Relaxed structures from a DFT study of Zn(acac) adsorbed on Rh(111)

They can include metastable forms and reference structures, such as a clean host or a free molecule. Learned potentials proposed many of the starting structures, and made any amorphous part.

A slab (C5H7O2Rh64Zn), relaxed in rev-vdW-DF2 with the first 32 atoms held:
79
Lattice="10.7803 0 0 -5.3901 9.336 0 0 0 25" pbc="T T F"
Rh 0 1.556 6
Rh 2.695 1.556 6
Rh 5.39 1.556 6
Rh 8.085 1.556 6
Rh -1.347 3.89 6
Rh 1.347 3.89 6
Rh 4.043 3.89 6
Rh 6.738 3.89 6
Rh -2.695 6.224 6
Rh 0 6.224 6
Rh 2.695 6.224 6
Rh 5.39 6.224 6
Rh -4.043 8.558 6
Rh -1.348 8.558 6
Rh 1.348 8.558 6
Rh 4.043 8.558 6
Rh 1.347 0.778 8.2
Rh 4.043 0.778 8.2
Rh 6.738 0.778 8.2
Rh 9.433 0.778 8.2
Rh 0 3.112 8.2
Rh 2.695 3.112 8.2
Rh 5.39 3.112 8.2
Rh 8.085 3.112 8.2
Rh -1.347 5.446 8.2
Rh 1.347 5.446 8.2
Rh 4.043 5.446 8.2
Rh 6.738 5.446 8.2
Rh -2.695 7.78 8.2
Rh 0 7.78 8.2
Rh 2.695 7.78 8.2
Rh 5.39 7.78 8.2
Rh 1.34 6.999 10.349
Rh 2.69 0.003 10.364
Rh 5.383 0.002 10.363
Rh 8.077 0.009 10.367
Rh 10.778 0.002 10.366
Rh 1.341 2.344 10.372
Rh 4.039 2.339 10.366
Rh 6.735 2.349 10.373
Rh 9.427 2.34 10.359
Rh -0.023 4.66 10.403
Rh 2.687 4.669 10.369
Rh 5.393 4.668 10.367
Rh 8.07 4.674 10.374
Rh -1.367 6.988 10.388
Rh 4.04 6.991 10.369
Rh 6.739 6.997 10.377
Rh 0.008 1.531 12.525
Rh 8.083 1.523 12.525
Rh 2.689 1.564 12.535
Rh 5.377 1.562 12.528
Rh -1.38 3.841 12.534
Rh 4.041 3.892 12.535
Rh 2.686 6.232 12.535
Rh 5.357 6.237 12.522
Rh 0.002 6.277 12.514
Rh -4.053 8.574 12.529
Rh -1.347 8.583 12.529
Rh 1.338 8.56 12.526
Rh 4.029 8.553 12.53
Rh 1.37 3.882 12.6
Rh 6.738 3.892 12.659
Rh -2.717 6.265 12.652
O -1.944 3.548 14.54
C 7.616 4.155 14.636
Zn -0.006 4.696 14.558
C -3.148 5.647 14.703
H 6.635 6.061 14.91
H 6.628 2.373 15.371
C -2.122 6.398 15.405
H -3.423 8.138 15.516
C 6.687 3.445 15.604
H 5.676 3.875 15.58
O -0.955 5.978 15.711
H -1.669 8.473 15.698
C -2.477 7.764 15.929
H 7.096 3.557 16.627
H -2.557 7.701 17.028

A slab (C5H7O2Rh64Zn), relaxed in rev-vdW-DF2 with the first 32 atoms held:
79
Lattice="10.7803 0 0 -5.3901 9.336 0 0 0 25" pbc="T T F"
Rh 0 1.556 6
Rh 2.695 1.556 6
Rh 5.39 1.556 6
Rh 8.085 1.556 6
Rh -1.347 3.89 6
Rh 1.347 3.89 6
Rh 4.043 3.89 6
Rh 6.738 3.89 6
Rh -2.695 6.224 6
Rh 0 6.224 6
Rh 2.695 6.224 6
Rh 5.39 6.224 6
Rh -4.043 8.558 6
Rh -1.348 8.558 6
Rh 1.348 8.558 6
Rh 4.043 8.558 6
Rh 1.347 0.778 8.2
Rh 4.043 0.778 8.2
Rh 6.738 0.778 8.2
Rh 9.433 0.778 8.2
Rh 0 3.112 8.2
Rh 2.695 3.112 8.2
Rh 5.39 3.112 8.2
Rh 8.085 3.112 8.2
Rh -1.347 5.446 8.2
Rh 1.347 5.446 8.2
Rh 4.043 5.446 8.2
Rh 6.738 5.446 8.2
Rh -2.695 7.78 8.2
Rh 0 7.78 8.2
Rh 2.695 7.78 8.2
Rh 5.39 7.78 8.2
Rh -0.005 0.008 10.367
Rh 2.694 0.005 10.361
Rh 5.384 0.017 10.392
Rh 8.076 0.002 10.351
Rh 1.346 2.337 10.367
Rh 4.049 2.33 10.391
Rh 6.722 2.329 10.39
Rh 9.424 2.343 10.371
Rh -0.008 4.668 10.367
Rh 2.688 4.664 10.364
Rh 5.384 4.668 10.351
Rh 8.082 4.666 10.374
Rh -4.044 7.004 10.367
Rh -1.352 7.008 10.367
Rh 1.335 7.006 10.364
Rh 4.036 7.005 10.361
Rh 8.104 1.52 12.506
Rh -0.001 1.561 12.542
Rh 2.68 1.556 12.531
Rh 1.335 3.895 12.534
Rh 4.021 3.91 12.521
Rh 6.701 3.934 12.506
Rh -2.702 6.237 12.547
Rh -0.009 6.227 12.532
Rh 2.685 6.229 12.526
Rh 5.378 6.241 12.526
Rh 1.35 8.545 12.522
Rh -4.05 8.562 12.531
Rh -1.365 8.563 12.526
Rh 4.042 8.553 12.526
Rh -1.338 3.905 12.587
Rh 5.392 1.565 12.734
Zn 8.045 3.1 14.574
C 5.417 1.57 14.987
H 4.48 1.023 15.143
C 6.594 0.809 15.406
H 3.165 2.963 15.381
C 5.337 2.967 15.408
H 0.13 8.257 15.375
O 7.747 1.309 15.541
O 6.341 3.724 15.543
H 3.93 4.577 15.617
H 1.911 8.128 15.616
C 4.002 3.505 15.843
C 1.012 8.718 15.84
H 3.933 3.384 16.939
H 0.869 8.717 16.936

A slab (C5H7O2Rh64Zn), relaxed in rev-vdW-DF2 with the first 32 atoms held:
79
Lattice="10.7803 0 0 -5.3901 9.336 0 0 0 25" pbc="T T F"
Rh 0 1.556 6
Rh 2.695 1.556 6
Rh 5.39 1.556 6
Rh 8.085 1.556 6
Rh -1.347 3.89 6
Rh 1.347 3.89 6
Rh 4.043 3.89 6
Rh 6.738 3.89 6
Rh -2.695 6.224 6
Rh 0 6.224 6
Rh 2.695 6.224 6
Rh 5.39 6.224 6
Rh -4.043 8.558 6
Rh -1.348 8.558 6
Rh 1.348 8.558 6
Rh 4.043 8.558 6
Rh 1.347 0.778 8.2
Rh 4.043 0.778 8.2
Rh 6.738 0.778 8.2
Rh 9.433 0.778 8.2
Rh 0 3.112 8.2
Rh 2.695 3.112 8.2
Rh 5.39 3.112 8.2
Rh 8.085 3.112 8.2
Rh -1.347 5.446 8.2
Rh 1.347 5.446 8.2
Rh 4.043 5.446 8.2
Rh 6.738 5.446 8.2
Rh -2.695 7.78 8.2
Rh 0 7.78 8.2
Rh 2.695 7.78 8.2
Rh 5.39 7.78 8.2
Rh 5.387 0 10.37
Rh 10.764 0 10.357
Rh 1.344 2.333 10.366
Rh 4.04 2.337 10.361
Rh 6.73 2.331 10.366
Rh 9.43 2.334 10.364
Rh -0.007 4.678 10.366
Rh 2.695 4.675 10.36
Rh 5.385 4.686 10.38
Rh 8.075 4.672 10.35
Rh -1.359 7.012 10.374
Rh 1.346 7.006 10.368
Rh 4.044 7.013 10.386
Rh 6.721 7.008 10.396
Rh -2.706 9.33 10.392
Rh 2.696 9.331 10.372
Rh -0.023 1.597 12.522
Rh 2.706 1.583 12.535
Rh 5.387 1.559 12.534
Rh 8.076 1.562 12.525
Rh -1.355 3.894 12.524
Rh 1.345 3.896 12.53
Rh 4.032 3.892 12.521
Rh 6.738 3.878 12.524
Rh -2.677 6.179 12.513
Rh -0.008 6.228 12.544
Rh 2.662 6.219 12.525
Rh -4.086 8.619 12.53
Rh 1.344 8.559 12.536
Rh -1.328 8.572 12.593
Rh 5.379 6.197 12.663
Rh 4.039 8.55 12.665
Zn -2.715 7.755 14.556
C 4.94 8.286 14.648
O -4.618 8.889 14.555
C 4.954 6.796 14.719
H 3.956 6.381 14.921
H 9.339 0.739 15.365
C 5.982 6.041 15.415
H 4.682 4.3 15.518
H 2.992 8.575 15.576
C 4.004 9.003 15.603
H 6.437 3.963 15.685
O -3.631 6.461 15.722
C 5.63 4.67 15.928
H 4.406 8.896 16.629
H 5.558 4.723 17.028

A slab (C5H7O2Rh64Zn), relaxed in rev-vdW-DF2 with the first 32 atoms held:
79
Lattice="10.7803 0 0 -5.3901 9.336 0 0 0 25" pbc="T T F"
Rh 0 1.556 6
Rh 2.695 1.556 6
Rh 5.39 1.556 6
Rh 8.085 1.556 6
Rh -1.347 3.89 6
Rh 1.347 3.89 6
Rh 4.043 3.89 6
Rh 6.738 3.89 6
Rh -2.695 6.224 6
Rh 0 6.224 6
Rh 2.695 6.224 6
Rh 5.39 6.224 6
Rh -4.043 8.558 6
Rh -1.348 8.558 6
Rh 1.348 8.558 6
Rh 4.043 8.558 6
Rh 1.347 0.778 8.2
Rh 4.043 0.778 8.2
Rh 6.738 0.778 8.2
Rh 9.433 0.778 8.2
Rh 0 3.112 8.2
Rh 2.695 3.112 8.2
Rh 5.39 3.112 8.2
Rh 8.085 3.112 8.2
Rh -1.347 5.446 8.2
Rh 1.347 5.446 8.2
Rh 4.043 5.446 8.2
Rh 6.738 5.446 8.2
Rh -2.695 7.78 8.2
Rh 0 7.78 8.2
Rh 2.695 7.78 8.2
Rh 5.39 7.78 8.2
Rh -0.005 0.018 10.392
Rh 2.687 0.001 10.363
Rh 5.384 0 10.365
Rh 8.082 0.001 10.364
Rh -1.342 2.333 10.388
Rh 1.33 2.33 10.386
Rh 4.032 2.337 10.364
Rh 6.737 2.335 10.363
Rh -0.005 4.672 10.376
Rh 2.693 4.673 10.352
Rh 5.385 4.674 10.361
Rh 8.079 4.671 10.352
Rh -4.046 7.009 10.37
Rh -1.35 7.002 10.37
Rh 1.338 7.002 10.37
Rh 4.034 7.009 10.369
Rh 2.707 1.551 12.524
Rh 5.38 1.56 12.526
Rh 8.053 1.553 12.527
Rh -1.399 3.896 12.509
Rh 1.379 3.888 12.505
Rh 4.042 3.898 12.528
Rh 6.72 3.897 12.527
Rh -2.715 6.233 12.534
Rh 2.695 6.231 12.539
Rh 5.379 6.227 12.534
Rh -4.045 8.556 12.532
Rh -1.352 8.557 12.535
Rh 1.333 8.559 12.534
Rh 4.03 8.556 12.525
Rh -0.009 6.247 12.593
Rh -0.007 1.564 12.722
Zn 0.003 4.647 14.58
C -0.025 1.597 14.98
H -0.035 0.512 15.139
H 2.299 0.332 15.389
H 8.407 0.371 15.378
C -1.268 2.241 15.403
C 1.226 2.22 15.411
O -1.409 3.49 15.534
O 1.386 3.467 15.545
H 3.319 1.797 15.639
H 7.411 1.853 15.625
C 8.371 1.366 15.843
C 2.35 1.326 15.855
H 2.268 1.203 16.95
H 8.448 1.241 16.938

A slab (C5H7O2Rh64Zn), relaxed in rev-vdW-DF2 with the first 32 atoms held:
79
Lattice="10.7803 0 0 -5.3901 9.336 0 0 0 25" pbc="T T F"
Rh 0 1.556 6
Rh 2.695 1.556 6
Rh 5.39 1.556 6
Rh 8.085 1.556 6
Rh -1.347 3.89 6
Rh 1.347 3.89 6
Rh 4.043 3.89 6
Rh 6.738 3.89 6
Rh -2.695 6.224 6
Rh 0 6.224 6
Rh 2.695 6.224 6
Rh 5.39 6.224 6
Rh -4.043 8.558 6
Rh -1.348 8.558 6
Rh 1.348 8.558 6
Rh 4.043 8.558 6
Rh 1.347 0.778 8.2
Rh 4.043 0.778 8.2
Rh 6.738 0.778 8.2
Rh 9.433 0.778 8.2
Rh 0 3.112 8.2
Rh 2.695 3.112 8.2
Rh 5.39 3.112 8.2
Rh 8.085 3.112 8.2
Rh -1.347 5.446 8.2
Rh 1.347 5.446 8.2
Rh 4.043 5.446 8.2
Rh 6.738 5.446 8.2
Rh -2.695 7.78 8.2
Rh 0 7.78 8.2
Rh 2.695 7.78 8.2
Rh 5.39 7.78 8.2
Rh -1.347 7.003 10.345
Rh 2.692 0.008 10.362
Rh 1.35 2.336 10.365
Rh 4.035 2.333 10.373
Rh 6.732 2.332 10.354
Rh 9.428 2.332 10.363
Rh 0.002 4.671 10.363
Rh 2.693 4.687 10.394
Rh 5.378 4.669 10.365
Rh 8.079 4.668 10.362
Rh 1.348 7.013 10.403
Rh 4.027 7.002 10.376
Rh 6.728 7.008 10.363
Rh 0.008 9.331 10.39
Rh 2.683 9.331 10.382
Rh 5.379 9.334 10.363
Rh -0.012 1.564 12.528
Rh 5.412 1.598 12.534
Rh 8.08 1.583 12.521
Rh -1.36 3.89 12.532
Rh 1.328 3.884 12.526
Rh 4.04 3.89 12.539
Rh 6.736 3.901 12.528
Rh -2.711 6.221 12.521
Rh -0.04 6.207 12.521
Rh 5.401 6.224 12.521
Rh -1.387 8.518 12.498
Rh -4.058 8.562 12.534
Rh 4.052 8.583 12.528
Rh 2.656 1.575 12.575
Rh 2.682 6.217 12.613
Rh 1.327 8.579 12.69
Zn 4.042 0.783 14.516
O 2.808 6.525 14.71
H -0.073 5.978 14.864
C 2.745 7.783 14.948
C 1.489 8.536 14.899
H 6.996 0.265 15.137
H 4.878 7.989 15.267
H 9.344 0.189 15.47
C 0.272 7.998 15.484
C 3.934 8.436 15.611
C 0.097 6.55 15.808
O -0.689 8.776 15.806
H 0.998 6.109 16.255
H -0.787 6.421 16.443
H 3.839 8.236 16.696
